Relaxed structures: MgCd2Hg2Te5

A uniaxial stress strained MgCd2Hg2Te5 along [001]. Positive strain is tensile. Indices refer to the conventional cell of the ordered crystal (I-4m2). The atoms and the rest of the lattice relaxed, so that the only stress is the imposed one.

MgCd2Hg2Te5 (I-4m2), relaxed in HSE06 (VASP):
{"group": "I-4m2", "cell": {"a": 4.632, "c": 32.645}, "sites": [["Cd", "4e", 0, 0, 0.4012], ["Hg", "4e", 0, 0, 0.1997], ["Mg", "2a", 0, 0, 0], ["Te", "2c", 0, 0.5, 0.25], ["Te", "4f", 0, 0.5, 0.0482], ["Te", "4f", 0, 0.5, 0.6492]]}

MgCd2Hg2Te5 (I-4m2), relaxed in PBEsol (Quantum ESPRESSO):
{"group": "I-4m2", "cell": {"a": 4.613, "c": 32.265}, "sites": [["Cd", "4e", 0, 0, 0.4011], ["Hg", "4e", 0, 0, 0.1995], ["Mg", "2a", 0, 0, 0], ["Te", "2c", 0, 0.5, 0.25], ["Te", "4f", 0, 0.5, 0.0486], ["Te", "4f", 0, 0.5, 0.6489]]}

MgCd2Hg2Te5 (I-4m2), -2% uniaxial strain along [001], relaxed in HSE06 (VASP):
{"group": "I-4m2", "cell": {"a": 4.668, "c": 31.992}, "sites": [["Cd", "4e", 0, 0, 0.4013], ["Hg", "4e", 0, 0, 0.1996], ["Mg", "2a", 0, 0, 0], ["Te", "2c", 0, 0.5, 0.25], ["Te", "4f", 0, 0.5, 0.0481], ["Te", "4f", 0, 0.5, 0.6491]]}

MgCd2Hg2Te5 (I-4m2), -2% uniaxial strain along [001], relaxed in PBEsol (Quantum ESPRESSO):
{"group": "I-4m2", "cell": {"a": 4.65, "c": 31.62}, "sites": [["Cd", "4e", 0, 0, 0.4012], ["Hg", "4e", 0, 0, 0.1995], ["Mg", "2a", 0, 0, 0], ["Te", "2c", 0, 0.5, 0.25], ["Te", "4f", 0, 0.5, 0.0484], ["Te", "4f", 0, 0.5, 0.6488]]}

MgCd2Hg2Te5 (I-4m2), -2% uniaxial strain along [001], relaxed in r2SCAN (VASP):
{"group": "I-4m2", "cell": {"a": 4.679, "c": 31.905}, "sites": [["Cd", "4e", 0, 0, 0.4014], ["Hg", "4e", 0, 0, 0.1995], ["Mg", "2a", 0, 0, 0], ["Te", "2c", 0, 0.5, 0.25], ["Te", "4f", 0, 0.5, 0.0479], ["Te", "4f", 0, 0.5, 0.6488]]}

MgCd2Hg2Te5 (I-4m2), -1% uniaxial strain along [001], relaxed in HSE06 (VASP):
{"group": "I-4m2", "cell": {"a": 4.65, "c": 32.318}, "sites": [["Cd", "4e", 0, 0, 0.4012], ["Hg", "4e", 0, 0, 0.1996], ["Mg", "2a", 0, 0, 0], ["Te", "2c", 0, 0.5, 0.25], ["Te", "4f", 0, 0.5, 0.0481], ["Te", "4f", 0, 0.5, 0.6492]]}

MgCd2Hg2Te5 (I-4m2), -1% uniaxial strain along [001], relaxed in PBEsol (Quantum ESPRESSO):
{"group": "I-4m2", "cell": {"a": 4.631, "c": 31.943}, "sites": [["Cd", "4e", 0, 0, 0.4011], ["Hg", "4e", 0, 0, 0.1995], ["Mg", "2a", 0, 0, 0], ["Te", "2c", 0, 0.5, 0.25], ["Te", "4f", 0, 0.5, 0.0485], ["Te", "4f", 0, 0.5, 0.6489]]}

MgCd2Hg2Te5 (I-4m2), -1% uniaxial strain along [001], relaxed in r2SCAN (VASP):
{"group": "I-4m2", "cell": {"a": 4.661, "c": 32.23}, "sites": [["Cd", "4e", 0, 0, 0.4014], ["Hg", "4e", 0, 0, 0.1995], ["Mg", "2a", 0, 0, 0], ["Te", "2c", 0, 0.5, 0.25], ["Te", "4f", 0, 0.5, 0.048], ["Te", "4f", 0, 0.5, 0.6488]]}

MgCd2Hg2Te5 (I-4m2), +1% uniaxial strain along [001], relaxed in HSE06 (VASP):
{"group": "I-4m2", "cell": {"a": 4.614, "c": 32.971}, "sites": [["Cd", "4e", 0, 0, 0.4011], ["Hg", "4e", 0, 0, 0.1997], ["Mg", "2a", 0, 0, 0], ["Te", "2c", 0, 0.5, 0.25], ["Te", "4f", 0, 0.5, 0.0483], ["Te", "4f", 0, 0.5, 0.6493]]}

MgCd2Hg2Te5 (I-4m2), +1% uniaxial strain along [001], relaxed in PBEsol (Quantum ESPRESSO):
{"group": "I-4m2", "cell": {"a": 4.595, "c": 32.588}, "sites": [["Cd", "4e", 0, 0, 0.401], ["Hg", "4e", 0, 0, 0.1996], ["Mg", "2a", 0, 0, 0], ["Te", "2c", 0, 0.5, 0.25], ["Te", "4f", 0, 0.5, 0.0487], ["Te", "4f", 0, 0.5, 0.649]]}

MgCd2Hg2Te5 (I-4m2), +1% uniaxial strain along [001], relaxed in r2SCAN (VASP):
{"group": "I-4m2", "cell": {"a": 4.624, "c": 32.881}, "sites": [["Cd", "4e", 0, 0, 0.4013], ["Hg", "4e", 0, 0, 0.1996], ["Mg", "2a", 0, 0, 0], ["Te", "2c", 0, 0.5, 0.25], ["Te", "4f", 0, 0.5, 0.0481], ["Te", "4f", 0, 0.5, 0.6489]]}

MgCd2Hg2Te5 (I-4m2), +2% uniaxial strain along [001], relaxed in HSE06 (VASP):
{"group": "I-4m2", "cell": {"a": 4.596, "c": 33.298}, "sites": [["Cd", "4e", 0, 0, 0.4011], ["Hg", "4e", 0, 0, 0.1997], ["Mg", "2a", 0, 0, 0], ["Te", "2c", 0, 0.5, 0.25], ["Te", "4f", 0, 0.5, 0.0483], ["Te", "4f", 0, 0.5, 0.6493]]}

MgCd2Hg2Te5 (I-4m2), +2% uniaxial strain along [001], relaxed in PBEsol (Quantum ESPRESSO):
{"group": "I-4m2", "cell": {"a": 4.576, "c": 32.911}, "sites": [["Cd", "4e", 0, 0, 0.401], ["Hg", "4e", 0, 0, 0.1996], ["Mg", "2a", 0, 0, 0], ["Te", "2c", 0, 0.5, 0.25], ["Te", "4f", 0, 0.5, 0.0487], ["Te", "4f", 0, 0.5, 0.649]]}

MgCd2Hg2Te5 (I-4m2), +2% uniaxial strain along [001], relaxed in r2SCAN (VASP):
{"group": "I-4m2", "cell": {"a": 4.605, "c": 33.207}, "sites": [["Cd", "4e", 0, 0, 0.4013], ["Hg", "4e", 0, 0, 0.1996], ["Mg", "2a", 0, 0, 0], ["Te", "2c", 0, 0.5, 0.25], ["Te", "4f", 0, 0.5, 0.0482], ["Te", "4f", 0, 0.5, 0.6489]]}

MgCd2Hg2Te5 (I-4m2), +2% uniaxial strain along [001], other dimensions held, relaxed in HSE06 (VASP):
{"group": "I-4m2", "cell": {"a": 4.632, "c": 33.298}, "sites": [["Cd", "4e", 0, 0, 0.401], ["Hg", "4e", 0, 0, 0.1997], ["Mg", "2a", 0, 0, 0], ["Te", "2c", 0, 0.5, 0.25], ["Te", "4f", 0, 0.5, 0.0484], ["Te", "4f", 0, 0.5, 0.6493]]}

MgCd2Hg2Te5 (I-4m2), +2% uniaxial strain along [001], other dimensions held, relaxed in PBEsol (Quantum ESPRESSO):
{"group": "I-4m2", "cell": {"a": 4.613, "c": 32.911}, "sites": [["Cd", "4e", 0, 0, 0.4009], ["Hg", "4e", 0, 0, 0.1996], ["Mg", "2a", 0, 0, 0], ["Te", "2c", 0, 0.5, 0.25], ["Te", "4f", 0, 0.5, 0.0488], ["Te", "4f", 0, 0.5, 0.6491]]}

MgCd2Hg2Te5 (I-4m2), +2% uniaxial strain along [001], other dimensions held, relaxed in r2SCAN (VASP):
{"group": "I-4m2", "cell": {"a": 4.642, "c": 33.207}, "sites": [["Cd", "4e", 0, 0, 0.4012], ["Hg", "4e", 0, 0, 0.1996], ["Mg", "2a", 0, 0, 0], ["Te", "2c", 0, 0.5, 0.25], ["Te", "4f", 0, 0.5, 0.0482], ["Te", "4f", 0, 0.5, 0.6489]]}
